Relaxed crystal structures

Lu2Zr2O7 (C2/m), relaxed in PBE0:
{"group": "C2/m", "cell": {"a": 6.828, "b": 9.365, "c": 5.542, "beta": 100.24}, "sites": [["Lu", "4g", 0, 0.311, 0], ["Zr", "4i", 0.256, 0, 0.3961], ["O", "2c", 0, 0, 0.5], ["O", "4i", 0.4417, 0, 0.7326], ["O", "8j", 0.2308, 0.1749, 0.1964]]}

ZrGeO4 (I41/a), relaxed in PBE0:
{"group": "I4_1/a", "origin": 2, "cell": {"a": 4.862, "c": 10.554}, "sites": [["Zr", "4a", 0, 0.25, 0.125], ["Ge", "4b", 0, 0.25, 0.625], ["O", "16f", 0.172, 0.0168, 0.2933]]}

Li2ZrTeO6 (R3), relaxed in PBE0:
{"group": "R3", "cell": {"a": 5.159, "c": 13.863}, "sites": [["Li", "3a", 0, 0, 0], ["Li", "3a", 0, 0, 0.5134], ["Zr", "3a", 0, 0, 0.7283], ["Te", "3a", 0, 0, 0.224], ["O", "9b", 0.0377, 0.7109, 0.2984], ["O", "9b", 0.0497, 0.3597, 0.8062]]}

SrZrO3 (Pm-3m), relaxed in PBE0:
{"group": "Pm-3m", "cell": {"a": 4.137}, "sites": [["Sr", "1a", 0, 0, 0], ["Zr", "1b", 0.5, 0.5, 0.5], ["O", "3c", 0, 0.5, 0.5]]}

HfZrO4 (P21/c), relaxed in PBE0:
{"group": "P2_1/c", "cell": {"a": 5.827, "b": 4.847, "c": 5.827, "beta": 112.52}, "sites": [["Hf", "2a", 0, 0, 0], ["Zr", "2d", 0.5, 0, 0.5], ["O", "4e", 0.1519, 0.195, 0.3459], ["O", "4e", 0.3462, 0.693, 0.6517]]}

Cs2ZrO3 (Cmcm), relaxed in PBE0:
{"group": "Cmcm", "cell": {"a": 11.362, "b": 7.74, "c": 5.951}, "sites": [["Cs", "8g", 0.1631, 0.1452, 0.25], ["Zr", "4c", 0, 0.5829, 0.25], ["O", "4c", 0, 0.8292, 0.25], ["O", "8e", 0.3832, 0, 0]]}

BaSrHfZrO6 (F-43m), relaxed in PBE0:
{"group": "F-43m", "cell": {"a": 8.313}, "sites": [["Ba", "4a", 0, 0, 0], ["Sr", "4b", 0.5, 0.5, 0.5], ["Hf", "4c", 0.25, 0.25, 0.25], ["Zr", "4d", 0.75, 0.75, 0.75], ["O", "24g", 0.0005, 0.25, 0.25]]}

Zr3GeO8 (I-42m), relaxed in PBE0:
{"group": "I-42m", "cell": {"a": 5.001, "c": 10.454}, "sites": [["Zr", "2a", 0, 0, 0], ["Zr", "4d", 0, 0.5, 0.25], ["Ge", "2b", 0, 0, 0.5], ["O", "8i", 0.1962, 0.1962, 0.1597], ["O", "8i", 0.2134, 0.2134, 0.4112]]}

ZrO2 (P21/c), relaxed in PBE0:
{"group": "P2_1/c", "cell": {"a": 5.15, "b": 5.201, "c": 5.32, "beta": 99.54}, "sites": [["Zr", "4e", 0.2245, 0.0419, 0.2909], ["O", "4e", 0.0487, 0.7431, 0.5226], ["O", "4e", 0.4329, 0.1707, 0.652]]}

Pb2ZrTiO6 (P4mm), relaxed in PBE0:
{"group": "P4mm", "cell": {"a": 5.627, "c": 4.347}, "sites": [["Pb", "2c", 0.5, 0, 0], ["Zr", "1a", 0, 0, 0.4364], ["Ti", "1b", 0.5, 0.5, 0.4456], ["O", "1a", 0, 0, 0.8874], ["O", "1b", 0.5, 0.5, 0.8418], ["O", "4d", 0.2583, 0.2583, 0.3486]]}

PbZrO3 (Pm-3m), relaxed in PBE0:
{"group": "Pm-3m", "cell": {"a": 4.148}, "sites": [["Pb", "1a", 0, 0, 0], ["Zr", "1b", 0.5, 0.5, 0.5], ["O", "3c", 0, 0.5, 0.5]]}
